Relaxed surfaces of Zr3Si4Se (Pmmn)

Miller indices refer to the conventional cell with roughly a = 3.7 Å, b = 3.7 Å, c = 20.8 Å. A slab's termination, or an adsorbate's site, needn't be the most stable one. Unless it was free, the lattice is the bulk crystal's, which may come from another functional.

A (001) slab (2 Se, 8 Si and 6 Zr atoms), relaxed in r2SCAN:
16
Lattice="3.6752 0 0 0 3.6933 0 0 0 33.7746" pbc="T T F"
Se 1.838 0 7.41
Zr 0 1.847 8.505
Si 0 0 10.638
Si 1.838 1.847 10.636
Zr 1.838 0 12.792
Si 0 1.847 13.617
Si 1.838 1.847 15.161
Zr 0 0 15.832
Zr 1.838 1.847 17.943
Si 0 0 18.613
Si 1.838 0 20.157
Zr 0 1.847 20.983
Si 0 0 23.138
Si 1.838 1.847 23.136
Zr 1.838 0 25.269
Se 0 1.847 26.365

A (111) slab (8 Se, 32 Si and 24 Zr atoms), relaxed in r2SCAN:
64
Lattice="5.2103 0 0 2.5923 21.0256 0 0 0 24.5305" pbc="T T F"
Si 3.911 3.694 7.382
Zr 1.288 4.514 7.772
Si 5.152 15.143 7.849
Si 2.531 15.19 7.869
Si 2.594 19.639 8.006
Se 1.284 9.67 8.073
Si 2.533 2.017 8.297
Zr 5.168 20.287 8.289
Se 3.887 11.844 8.383
Zr 5.15 1.382 8.533
Zr 3.888 8.889 8.46
Zr 6.49 12.837 8.704
Si 6.454 17.906 8.949
Si 2.575 6.54 9.2
Si 5.206 6.537 9.213
Zr 3.865 17.191 9.186
Si 1.305 3.309 10.087
Zr 3.887 4.175 10.194
Si 5.209 14.83 10.244
Si 2.584 14.827 10.262
Si 5.233 19.275 10.736
Zr 1.293 8.521 10.773
Zr 2.599 19.968 10.796
Se 3.9 9.511 10.945
Zr 2.603 1.038 11.075
Se 6.506 11.514 11.065
Si 5.193 1.679 11.195
Zr 3.902 12.515 11.163
Si 2.607 6.184 11.716
Si 5.201 6.192 11.721
Zr 6.519 16.837 11.729
Si 3.906 17.639 11.858
Si 3.91 3.063 12.673
Zr 1.297 3.865 12.802
Si 2.614 14.51 12.809
Si 5.208 14.519 12.815
Si 2.623 19.024 13.336
Zr 3.913 8.187 13.367
Se 1.309 9.188 13.465
Zr 5.213 19.665 13.455
Se 3.916 11.192 13.586
Zr 5.217 0.735 13.734
Si 2.583 1.428 13.795
Zr 6.523 12.182 13.758
Si 2.606 5.873 14.286
Si 5.231 5.876 14.268
Zr 3.928 16.527 14.337
Si 6.511 17.393 14.443
Zr 3.95 3.512 15.345
Si 2.61 14.165 15.318
Si 5.241 14.163 15.33
Si 1.362 2.797 15.581
Zr 1.325 7.866 15.826
Zr 2.665 19.321 15.998
Se 3.929 8.858 16.147
Zr 3.927 11.814 16.07
Zr 2.648 0.416 16.241
Si 5.282 18.685 16.234
Si 5.222 1.063 16.525
Se 6.532 11.033 16.458
Si 5.284 5.513 16.662
Si 2.663 5.56 16.682
Zr 6.527 16.189 16.758
Si 3.904 17.009 17.149

A (113) slab (10 Se, 40 Si and 30 Zr atoms), relaxed in r2SCAN:
80
Lattice="5.2103 0 0 2.5667 22.2793 0 0 0 26.1919" pbc="T T F"
Si 2.597 0.207 7.453
Se 6.48 11.912 7.673
Zr 5.154 0.787 7.869
Si 1.278 5.337 7.944
Zr 3.877 11.051 7.867
Si 2.561 8.599 8.096
Si 5.204 8.595 8.115
Si 3.806 20.629 8.097
Zr 6.417 19.844 8.17
Si 5.128 3.483 8.437
Zr 3.885 6.122 8.456
Se 3.869 13.946 8.483
Si 2.515 17.321 8.533
Zr 2.528 2.806 8.55
Si 5.164 17.306 8.577
Zr 6.472 14.818 9.005
Zr 1.277 10.167 10.025
Si 2.558 21.534 10.043
Zr 5.15 22.201 10.252
Si 2.601 7.673 10.408
Si 5.164 7.677 10.411
Se 3.881 11.128 10.438
Si 3.909 4.349 10.455
Zr 3.845 18.943 10.468
Zr 1.282 5.176 10.799
Si 6.453 19.658 10.782
Zr 5.191 1.906 10.948
Si 2.544 16.448 10.911
Si 5.183 16.444 10.911
Se 6.485 13.025 11
Si 2.581 2.53 11.211
Zr 3.878 13.959 11.348
Zr 3.887 9.217 12.436
Si 5.164 20.666 12.527
Se 1.283 10.165 12.745
Zr 2.559 21.283 12.74
Si 2.579 6.744 12.838
Si 5.21 6.737 12.828
Zr 6.492 18.003 12.944
Si 1.286 3.517 12.969
Zr 3.89 4.276 13.248
Si 3.886 18.762 13.223
Se 3.889 12.114 13.447
Si 2.593 15.535 13.354
Si 5.173 15.543 13.364
Zr 2.613 0.997 13.452
Si 5.218 1.614 13.665
Zr 6.495 13.062 13.756
Zr 1.294 8.32 14.844
Si 2.591 19.749 14.981
Se 3.897 9.254 15.192
Zr 5.192 20.373 15.244
Si 2.628 5.831 15.281
Si 5.199 5.835 15.281
Si 3.929 2.621 15.41
Zr 3.89 17.103 15.393
Zr 1.327 3.337 15.724
Si 6.473 17.93 15.737
Se 1.29 11.152 15.754
Si 2.571 14.607 15.784
Si 5.218 14.603 15.781
Zr 0.022 0.079 15.94
Si 2.614 0.745 16.149
Zr 3.895 12.112 16.167
Zr 3.91 7.461 17.187
Si 5.218 4.973 17.615
Zr 2.644 19.473 17.642
Si 2.657 4.958 17.659
Se 1.303 8.334 17.708
Zr 6.498 16.157 17.736
Si 5.254 18.796 17.755
Zr 3.965 2.435 18.022
Si 1.365 1.65 18.095
Si 2.611 13.68 18.096
Si 5.178 13.684 18.077
Si 3.894 16.942 18.248
Zr 1.295 11.228 18.325
Zr 5.229 21.492 18.323
Se 3.902 10.367 18.519
Si 2.575 22.072 18.738

A (112) slab (10 Se, 40 Si and 30 Zr atoms), relaxed in r2SCAN with the first 30 atoms held:
80
Lattice="5.2103 0 0 -0.0256 21.5043 0 0 0 27.341" pbc="T T F"
Si 2.58 19.832 11.369
Zr 3.901 4.288 11.515
Zr 5.185 20.479 11.53
Zr 2.605 1.025 12.042
Zr 3.889 17.216 12.058
Si 0 1.672 12.204
Si 1.283 18.019 12.258
Zr 1.296 8.454 12.555
Se 3.901 9.423 12.797
Si -0.013 14.815 12.801
Si 2.592 14.816 12.801
Si 0 6.059 13.299
Si 2.605 6.057 13.299
Se 1.296 11.45 13.303
Zr 3.901 12.419 13.545
Si 3.914 2.854 13.842
Si -0.013 19.201 13.896
Zr 1.309 3.657 14.042
Zr 2.592 19.848 14.058
Zr 0.013 0.394 14.57
Zr 1.296 16.585 14.585
Si 2.618 1.041 14.731
Si 3.901 17.388 14.786
Zr 3.914 7.823 15.082
Se 1.309 8.792 15.325
Si 0 14.185 15.329
Si 2.605 14.183 15.328
Si 0.013 5.426 15.826
Si 2.618 5.427 15.827
Se 3.914 10.819 15.831
Se 3.885 10.582 7.566
Zr 1.283 9.74 7.846
Si 5.147 16.036 7.983
Si 2.56 16.054 7.981
Se 1.277 12.685 8.149
Si 2.609 7.327 8.381
Si 5.175 7.329 8.359
Si 3.893 4.092 8.642
Zr 3.879 13.622 8.571
Si 5.172 20.473 8.71
Zr 1.289 4.911 9.039
Zr 2.532 21.084 9.054
Si 2.529 2.31 9.341
Si 3.815 18.649 9.443
Zr 5.138 1.664 9.534
Zr 1.224 17.89 9.57
Zr 3.893 9.118 10.094
Si 2.584 15.424 10.311
Si 5.172 15.426 10.325
Se 1.288 10.123 10.39
Si 0.004 6.687 10.767
Si 2.576 6.69 10.771
Se 3.892 12.055 10.77
Zr 1.287 13.009 11
Si 1.321 3.405 11.255
Zr 1.309 11.768 16.033
Si 1.331 2.239 16.351
Si 2.614 18.575 16.432
Zr 3.941 2.987 16.583
Zr 0 19.215 16.638
Zr 3.918 15.991 17.12
Zr 2.612 21.26 17.141
Si 0.021 0.444 17.277
Si 1.288 16.84 17.349
Zr 1.315 7.257 17.535
Si 0.025 13.536 17.839
Si 2.597 13.539 17.831
Se 3.92 8.174 17.963
Si 0.063 4.828 18.3
Si 2.616 4.838 18.258
Zr 3.916 11.136 18.344
Se 1.312 10.281 18.587
Zr 1.365 2.345 18.957
Si 3.976 1.551 19.107
Zr 2.655 18.591 19.107
Si 0.059 17.921 19.288
Zr 1.304 15.369 19.489
Zr 0.031 20.653 19.599
Si 3.89 16.138 19.967
Si 2.587 21.289 19.952

A (112) slab (10 Se, 40 Si and 30 Zr atoms), relaxed in r2SCAN:
80
Lattice="5.2103 0 0 -0.0256 21.5043 0 0 0 27.1399" pbc="T T F"
Se 3.886 13.839 7.408
Si 1.238 4.478 7.719
Si 2.761 8.122 7.719
Si 2.566 21.05 7.936
Si 0.925 6.782 8.047
Zr 1.271 14.422 8.045
Zr 5.144 0.184 8.294
Zr 3.746 5.582 8.327
Si 5.024 2.872 8.58
Zr 2.469 2.221 8.742
Si 1.207 19.296 8.788
Zr 3.818 18.568 8.927
Se 3.959 10.61 9.443
Zr 1.349 9.666 9.462
Si 2.587 16.145 9.63
Si 5.16 16.169 9.573
Se 1.301 12.66 9.941
Si 2.656 7.34 10.084
Si 5.141 7.305 10.217
Zr 3.898 13.7 10.281
Si 3.882 4.019 10.464
Si 5.17 20.417 10.628
Zr 1.269 4.9 10.681
Zr 2.55 21.095 10.765
Zr 5.175 1.643 11.212
Si 2.559 2.292 11.413
Zr 1.252 17.915 11.374
Si 3.86 18.65 11.566
Zr 3.902 9.127 11.866
Se 1.302 10.071 12.107
Si 2.583 15.487 12.053
Si 5.183 15.481 12.074
Se 3.896 12.07 12.515
Si 0.01 6.647 12.58
Si 2.585 6.657 12.594
Zr 1.28 13.071 12.784
Si 1.286 3.471 13.037
Zr 3.899 4.262 13.24
Si 2.584 19.836 13.201
Zr 5.185 20.482 13.338
Zr 2.604 1.023 13.802
Si 5.205 1.668 13.939
Zr 3.891 17.242 13.9
Si 1.294 18.033 14.103
Zr 1.3 8.434 14.356
Si -0.005 14.847 14.546
Se 3.894 9.434 14.625
Si 2.569 14.857 14.56
Se 1.278 11.433 15.033
Si -0.003 6.017 15.087
Si 2.607 6.023 15.066
Zr 3.888 12.377 15.274
Si 3.93 2.855 15.574
Si 0.021 19.213 15.726
Zr 1.327 3.589 15.766
Zr 2.615 19.861 15.927
Zr 0.029 0.409 16.375
Si 2.62 1.087 16.512
Zr 1.31 16.604 16.459
Si 3.908 17.485 16.676
Zr 3.892 7.804 16.859
Si 2.649 14.199 16.923
Si 5.134 14.164 17.056
Se 1.278 8.844 17.199
Si 5.203 5.359 17.51
Si 2.63 5.335 17.567
Se 3.831 10.895 17.697
Zr 1.231 11.839 17.678
Zr 3.972 2.937 18.213
Si 1.372 2.209 18.351
Zr 0.11 19.284 18.398
Si 2.766 18.633 18.56
Zr 4.043 15.923 18.813
Zr 2.646 21.32 18.846
Zr 1.309 7.082 19.095
Si 1.654 14.722 19.093
Si 0.014 0.455 19.204
Si 5.029 13.382 19.421
Si 1.342 17.026 19.421
Se 3.904 7.665 19.732

A (110) slab (8 Se, 32 Si and 24 Zr atoms), relaxed in r2SCAN with the first 32 atoms held:
64
Lattice="5.2103 0 0 0 20.8635 0 0 0 24.1179" pbc="T T F"
Si 3.914 3.267 10.105
Zr 1.309 4.095 10.105
Zr 3.914 8.388 10.105
Se 1.309 9.387 10.105
Se 3.914 11.476 10.105
Zr 1.309 12.475 10.105
Zr 3.914 16.769 10.105
Si 1.309 17.596 10.105
Zr 0.013 1.057 11.408
Si 2.618 1.724 11.408
Si 0.013 6.243 11.408
Si 2.618 6.245 11.408
Si 0.013 14.619 11.408
Si 2.618 14.621 11.408
Si 0.013 19.14 11.408
Zr 2.618 19.807 11.408
Si 1.322 3.267 12.71
Zr 3.927 4.095 12.71
Zr 1.322 8.388 12.71
Se 3.927 9.387 12.71
Se 1.322 11.476 12.71
Zr 3.927 12.475 12.71
Zr 1.322 16.769 12.71
Si 3.927 17.596 12.71
Zr 2.631 1.057 14.013
Si 0.026 1.724 14.013
Si 0.026 6.245 14.013
Si 2.631 6.243 14.013
Si 0.026 14.621 14.013
Si 2.631 14.619 14.013
Si 2.631 19.14 14.013
Zr 0.026 19.807 14.013
Se 3.907 9.239 7.298
Se 1.302 11.625 7.298
Si 1.328 3.223 7.383
Si 3.933 17.64 7.383
Zr 3.914 4.086 7.637
Zr 1.309 16.777 7.637
Zr 1.302 8.463 7.751
Zr 3.907 12.401 7.751
Si 5.159 1.694 8.528
Si 2.554 19.17 8.528
Zr 2.566 1.104 8.807
Si 2.616 6.259 8.829
Si 5.203 6.259 8.805
Si 0.011 14.604 8.829
Si 2.598 14.605 8.805
Zr 5.171 19.76 8.807
Zr 3.937 8.428 15.241
Zr 1.332 12.436 15.241
Zr 1.382 4.011 15.316
Zr 3.987 16.853 15.316
Se 1.334 9.411 15.429
Se 3.939 11.453 15.429
Si 4.007 3.31 15.605
Si 1.402 17.553 15.605
Si 0.052 6.17 16.415
Si 2.668 6.207 16.416
Si 0.063 14.657 16.416
Si 2.657 14.694 16.415
Zr 0.074 1.019 16.563
Zr 2.68 19.845 16.563
Si 2.642 1.728 16.766
Si 0.036 19.135 16.766
